Relaxed surfaces of MnTiO3 (R-3)

Miller indices refer to the conventional cell with roughly a = 5.1 Å, c = 14.3 Å. A slab's termination, or an adsorbate's site, needn't be the most stable one. Unless it was free, the lattice is the bulk crystal's, which may come from another functional.

A (01-12) slab with H added as an adsorbate (1 H, 4 Mn, 12 O and 4 Ti atoms, net moment 1 μB), relaxed in r2SCAN with the first 10 atoms held:
21
Lattice="5.1169 0 0 0 5.5827 0 0 0 20.9338" pbc="T T F"
O 4.446 3.15 6.184
O 3.53 0.46 6.337
Mn 2.732 4.11 6.578
Ti 4.943 1.493 6.762
O 1.088 5.535 7.147
O 1.634 2.503 7.341
Mn 0.074 3.994 8.045
Ti 2.463 1.004 8.059
O 4.249 1.743 8.473
O 3.284 4.658 8.628
O 1.833 0.948 9.814
O 0.869 3.734 10.017
Mn 5.076 1.691 10.308
Ti 2.714 4.607 10.422
O 4.131 0.169 11.346
O 3.583 3.047 11.275
Ti 0.103 4.212 11.625
Mn 2.406 1.473 11.848
O 1.647 5.147 12.089
O 0.782 2.537 12.645
H 0.138 1.944 13.046

A (01-12) slab with H added as an adsorbate (1 H, 4 Mn, 12 O and 4 Ti atoms, net moment 1 μB), relaxed in r2SCAN with the first 10 atoms held:
21
Lattice="5.1169 0 0 0 5.5827 0 0 0 20.9338" pbc="T T F"
O 4.446 3.15 6.184
O 3.53 0.46 6.337
Mn 2.732 4.11 6.578
Ti 4.943 1.493 6.762
O 1.088 5.535 7.147
O 1.634 2.503 7.341
Mn 0.074 3.994 8.045
Ti 2.463 1.004 8.059
O 4.249 1.743 8.473
O 3.284 4.658 8.628
O 1.87 0.952 9.837
O 0.857 3.869 9.939
Mn 5.044 1.557 10.379
Ti 2.651 4.551 10.374
O 3.497 3.052 11.06
O 4.015 0.034 11.284
Ti 0.172 4.067 11.665
Mn 2.412 1.434 11.864
O 1.582 5.094 12.071
O 0.734 2.388 12.152
H 2.931 1.634 13.329

A (01-12) slab (4 Mn, 12 O and 4 Ti atoms), relaxed in r2SCAN with the first 10 atoms held:
20
Lattice="5.1169 0 0 0 5.5827 0 0 0 20.9338" pbc="T T F"
O 4.446 3.15 6.184
O 3.53 0.46 6.337
Mn 2.732 4.11 6.578
Ti 4.943 1.493 6.762
O 1.088 5.535 7.147
O 1.634 2.503 7.341
Mn 0.074 3.994 8.045
Ti 2.463 1.004 8.059
O 4.249 1.743 8.473
O 3.284 4.658 8.628
O 1.834 0.925 9.806
O 0.871 3.837 9.96
Mn 5.046 1.588 10.388
Ti 2.655 4.58 10.376
O 3.486 3.08 11.093
O 4.031 0.049 11.287
Ti 0.175 4.089 11.67
Mn 2.386 1.472 11.858
O 1.588 5.121 12.096
O 0.673 2.433 12.249

A (01-12) slab (4 Mn, 12 O and 4 Ti atoms), relaxed in HSE06+D4 with the first 10 atoms held:
20
Lattice="5.1169 0 0 0 5.5827 0 0 0 20.9338" pbc="T T F"
O 4.446 3.15 6.184
O 3.53 0.46 6.337
Mn 2.732 4.11 6.578
Ti 4.943 1.493 6.762
O 1.088 5.535 7.147
O 1.634 2.503 7.341
Mn 0.074 3.994 8.045
Ti 2.463 1.004 8.059
O 4.249 1.743 8.473
O 3.284 4.658 8.628
O 1.862 0.917 9.787
O 0.899 3.839 9.963
Mn 5.054 1.576 10.374
Ti 2.666 4.584 10.362
O 3.504 3.107 11.068
O 4.04 0.027 11.273
Ti 0.19 4.092 11.646
Mn 2.402 1.491 11.861
O 1.59 5.122 12.064
O 0.666 2.46 12.247

A (01-12) slab with H added as an adsorbate (1 H, 4 Mn, 12 O and 4 Ti atoms, net moment 1 μB), relaxed in HSE06+D4 with the first 10 atoms held:
21
Lattice="5.1169 0 0 0 5.5827 0 0 0 20.9338" pbc="T T F"
O 4.446 3.15 6.184
O 3.53 0.46 6.337
Mn 2.732 4.11 6.578
Ti 4.943 1.493 6.762
O 1.088 5.535 7.147
O 1.634 2.503 7.341
Mn 0.074 3.994 8.045
Ti 2.463 1.004 8.059
O 4.249 1.743 8.473
O 3.284 4.658 8.628
O 1.862 0.951 9.796
O 0.856 3.726 10.046
Mn 5.089 1.661 10.294
Ti 2.716 4.601 10.414
O 3.659 3.055 11.325
O 4.187 0.123 11.37
Ti 0.153 4.201 11.64
Mn 2.487 1.462 11.825
O 1.647 5.134 12.098
O 0.847 2.536 12.624
H 0.207 1.952 13.032
